Relaxed crystal structures

Zn32CTe24Se8 (Cmm2), no spin, relaxed in r2SCAN+rVV10:
{"group": "Cmm2", "cell": {"a": 16.82, "b": 16.918, "c": 12.093}, "sites": [["Zn", "4d", 0.1071, 0, 0], ["Zn", "4d", 0.1202, 0, 0.4817], ["Zn", "4d", 0.3752, 0, 0.9804], ["Zn", "4d", 0.3802, 0, 0.4861], ["Zn", "4e", 0, 0.1238, 0.2483], ["Zn", "4e", 0, 0.1436, 0.7139], ["Zn", "4e", 0, 0.3812, 0.2418], ["Zn", "4e", 0, 0.381, 0.7452], ["Zn", "8f", 0.1309, 0.2491, 0.9858], ["Zn", "8f", 0.1322, 0.2545, 0.4811], ["Zn", "8f", 0.2482, 0.3706, 0.2436], ["Zn", "8f", 0.2489, 0.1275, 0.7479], ["C", "2a", 0, 0, 0.9345], ["Te", "4d", 0.2399, 0, 0.8703], ["Te", "4d", 0.2515, 0, 0.3634], ["Te", "4e", 0, 0.2508, 0.8652], ["Te", "4e", 0, 0.2539, 0.3659], ["Te", "8f", 0.1255, 0.1274, 0.1202], ["Te", "8f", 0.1247, 0.3757, 0.1116], ["Te", "8f", 0.1259, 0.376, 0.6167], ["Te", "8f", 0.1303, 0.1284, 0.6046], ["Se", "2a", 0, 0, 0.3631], ["Se", "2a", 0, 0, 0.7819], ["Se", "2b", 0, 0.5, 0.3643], ["Se", "2b", 0, 0.5, 0.8651], ["Se", "4c", 0.25, 0.25, 0.36], ["Se", "4c", 0.25, 0.25, 0.864]]}
